Relaxed surfaces of BiNiO3 (P-1)

Miller indices refer to the conventional cell with roughly a = 5.4 Å, b = 5.7 Å, c = 7.7 Å, alpha = 88.0°, beta = 89.8°, gamma = 88.5°. A slab's termination, or an adsorbate's site, needn't be the most stable one. Unless it was free, the lattice is the bulk crystal's, which may come from another functional.

A (010) slab (8 Bi, 8 Ni and 24 O atoms, net moment 1.6 μB), relaxed in r2SCAN+U with the first 16 atoms held:
40
Lattice="5.4033 0 0 0.0059 7.734 0 0 0 25.3121" pbc="T T F"
Bi 2.806 5.392 11.026
O 0.939 1.736 11.164
Ni 0.172 3.657 11.362
Ni 0.175 7.524 11.362
O 4.807 5.579 11.56
Bi 2.941 1.922 11.698
O 1.915 6.825 12.3
O 1.976 3.954 12.423
O 4.458 2.926 12.889
O 4.737 7.692 13.218
O 2.367 1.566 13.75
Bi 0.295 5.643 13.881
Ni 2.958 3.552 14.192
Ni 2.96 7.419 14.192
Bi 0.217 1.461 14.502
O 3.549 5.538 14.634
O 4.647 0.11 7.712
O 4.762 3.388 7.79
O 2.24 1.792 8.244
Bi 0.189 5.755 8.219
Ni 3.001 3.591 8.608
Bi 0.208 1.687 8.747
Ni 2.973 7.721 8.746
O 3.548 5.692 8.931
O 1.177 7.16 9.568
O 1.319 4.363 9.749
O 3.79 3.36 10.383
O 3.881 0.49 10.472
O 1.181 7.2 15.053
O 1.438 4.212 15.378
O 4.076 0.343 15.858
O 3.983 3.151 16.058
O 1.011 1.567 16.77
Bi 3.023 5.17 16.757
Ni 0.408 3.588 16.934
Ni 0.405 7.249 16.863
O 5.016 5.45 17.265
Bi 3.04 1.536 17.392
O 2.195 6.873 17.595
O 2.076 3.776 17.966

A (112) slab (16 Bi, 16 Ni and 48 O atoms), relaxed in r2SCAN+U:
80
Lattice="7.7119 0 0 -0.1623 10.942 0 0 0 25.2703" pbc="T T F"
O 3.817 0.681 7.511
O 0.567 9.887 7.6
O 7.575 4.35 7.662
O 4.1 5.942 7.655
O 6.211 7.573 7.844
Bi 2.155 5.25 8.41
Bi 6.053 5.536 8.426
Ni 4.278 2.335 8.499
Ni 4.25 7.821 8.515
Ni 0.308 8.089 8.487
Bi 2.356 10.42 8.516
O 6.271 1.894 8.586
Ni 0.391 2.641 8.559
O 2.399 3.125 8.562
Bi 6.19 10.676 8.583
O 2.286 8.208 8.717
O 4.288 9.675 9.385
O 1.253 0.835 9.584
O 5.01 4.082 9.559
O -0.063 6.318 9.718
O 4.86 6.8 10.121
O 7.437 9.052 10.127
O 3.948 1.475 10.299
O 0.374 3.335 10.441
O 2.454 5.039 10.554
O 6.382 0.28 10.797
Bi 6.034 2.444 11.025
Bi 2.319 2.657 10.999
Ni 4.318 10.554 11.203
Ni 0.421 10.688 11.213
Ni 4.372 5.147 11.262
Ni 0.546 5.19 11.336
Bi 6.48 7.577 11.268
O 2.347 10.032 11.54
Bi 2.674 7.838 11.552
O 6.283 5.487 11.947
O 0.627 7.103 12.24
O 4.97 8.712 12.232
O 3.872 3.421 12.291
O 1.355 1.355 12.361
O 3.71 6.192 12.909
O 4.437 0.444 13.03
O 1.193 4.126 12.98
O -0.068 9.777 13.038
O 6.493 2.06 13.323
O 2.555 8.456 13.731
Bi 2.228 10.651 13.718
Ni 4.518 2.356 13.934
Ni 0.692 2.4 14.008
Bi 6.134 10.912 14.003
Ni 4.481 7.801 14.058
Ni 0.584 7.935 14.067
Bi 6.743 5.103 14.245
Bi 2.745 4.89 14.271
O 6.394 7.267 14.474
O 2.61 2.508 14.717
O 4.69 4.212 14.829
O 1.117 6.072 14.972
O 0.205 0.747 15.149
O 5.177 9.437 15.143
O 5.127 1.229 15.552
O 0.054 3.465 15.712
O 3.811 6.712 15.686
O 0.614 8.814 15.886
O 2.616 10.281 16.554
O 2.665 4.421 16.708
Ni 4.673 4.906 16.711
O 6.506 5.653 16.684
Bi 6.424 7.813 16.687
Bi 6.724 2.011 16.845
Ni 0.786 5.212 16.771
Bi 2.546 8.069 16.754
Ni 4.593 10.4 16.783
Ni 0.652 10.668 16.755
Bi 2.91 2.297 16.86
O 6.402 10.916 17.426
O 0.964 1.605 17.615
O 5.201 3.197 17.608
O 4.335 8.602 17.67
O 1.247 6.866 17.76

A (001) slab (8 Bi, 8 Ni and 24 O atoms), relaxed in r2SCAN+U with the first 16 atoms held:
40
Lattice="5.4033 0 0 0.1687 5.6632 0 0 0 28.8702" pbc="T T F"
O 4.557 2.135 11.532
Ni 5.397 0.287 11.768
Ni 2.78 3.118 11.768
O 1.004 4.101 12.005
O 1.734 1.25 12.432
Bi 0.115 2.874 13.555
O 3.368 3.629 13.632
O 4.627 0.556 13.705
Bi 2.625 0.03 13.912
O 1.277 4.54 14.959
O 1.796 1.479 15.297
Ni 5.395 0.43 15.633
Ni 2.777 3.261 15.633
O 3.759 5.044 15.969
O 4.277 1.983 16.307
Bi 2.761 0.83 17.354
O 1.865 1.018 7.792
O 1.037 3.857 7.97
Ni 0.148 0.071 8.081
Ni 2.695 2.866 8.135
O 3.945 4.455 8.516
O 4.366 1.663 8.676
Bi 2.754 0.355 9.57
Bi 5.473 3.3 9.817
O 2.141 2.483 10.027
O 0.843 5.537 9.956
O 3.787 4.97 11.187
O 0.763 0.278 17.56
O 2.187 2.898 17.624
Bi 5.445 3.675 17.722
O 3.827 5.285 18.82
O 4.567 2.421 19.318
Ni 0.025 0.55 19.504
Ni 2.739 3.4 19.502
O 0.963 4.355 19.758
O 1.763 1.565 20.157
Bi 5.409 3.04 21.233
O 3.365 3.95 21.309
O 4.695 0.847 21.435
Bi 2.707 0.339 21.66

A (-112) slab (16 Bi, 16 Ni and 48 O atoms), relaxed in r2SCAN+U:
80
Lattice="7.9447 0 0 -0.1655 10.7682 0 0 0 25.2611" pbc="T T F"
O 4.478 1.637 7.485
O 0.481 9.159 7.549
O 7.16 3.624 7.73
O 3.827 7.465 7.797
O 1.738 5.75 7.909
Bi 1.807 2.868 8.287
Bi 1.788 7.844 8.378
Bi 5.917 8.004 8.365
Ni 3.694 5.589 8.528
Ni 3.883 0.164 8.602
Ni 7.806 5.249 8.682
O 5.706 10.095 8.687
Ni -0.097 10.696 8.678
O 1.907 0.799 8.842
Bi 5.614 2.735 8.772
O 5.774 5.539 9.042
O 3.628 3.69 9.216
O 0.184 7.103 9.555
O 7.138 1.491 9.672
O 2.916 9.261 9.663
O 0.79 3.91 9.917
O 4.443 1.235 10.194
O 3.466 6.26 10.349
O 5.655 7.919 10.537
O 0.111 9.879 10.476
O 5.733 3.566 11.027
Bi 5.803 10.685 10.996
Bi 5.416 5.704 11.139
Ni 7.807 2.653 11.211
Bi 1.939 10.548 11.228
Ni 3.813 2.734 11.32
Ni 7.672 8.049 11.292
Ni 3.661 8.07 11.254
O 1.884 1.87 11.441
Bi 1.547 5.419 11.513
O 1.729 8.201 11.905
O 7.182 6.214 12.108
O 3.824 9.93 12.114
O 6.974 1.322 12.522
O 3.099 4.21 12.456
O 4.394 6.723 12.739
O 0.324 3.836 12.805
O 7.379 8.884 13.147
O 4.187 1.832 13.153
O 1.529 10.613 13.356
Bi 1.877 2.627 13.748
O 1.54 6.176 13.821
Ni 7.556 5.311 13.941
Ni 3.561 5.393 14.05
Bi 1.32 8.266 14.033
Ni 7.542 10.744 14.008
Ni 3.531 10.765 13.969
Bi 5.953 2.342 14.122
O 5.635 4.48 14.234
Bi 5.4 8.129 14.265
O 5.714 0.127 14.724
O 3.147 8.935 14.785
O 7.902 1.785 14.912
O 6.926 6.811 15.067
O 2.634 4.135 15.344
O 4.231 6.555 15.589
O 0.342 9.553 15.598
O 3.24 0.942 15.706
O 7.74 4.356 16.045
O 5.594 2.507 16.219
O 1.517 7.247 16.419
Bi 5.755 5.311 16.489
Ni 3.563 2.797 16.579
Ni 3.355 8.118 16.583
O 5.497 8.719 16.574
Ni 7.674 2.456 16.733
Ni 7.485 7.882 16.659
Bi 5.452 0.042 16.896
Bi 1.636 0.202 16.883
Bi 1.617 5.178 16.974
O 1.686 2.295 17.352
O 7.541 0.581 17.464
O 4.209 4.422 17.531
O 2.777 9.655 17.712
O 6.891 6.409 17.776
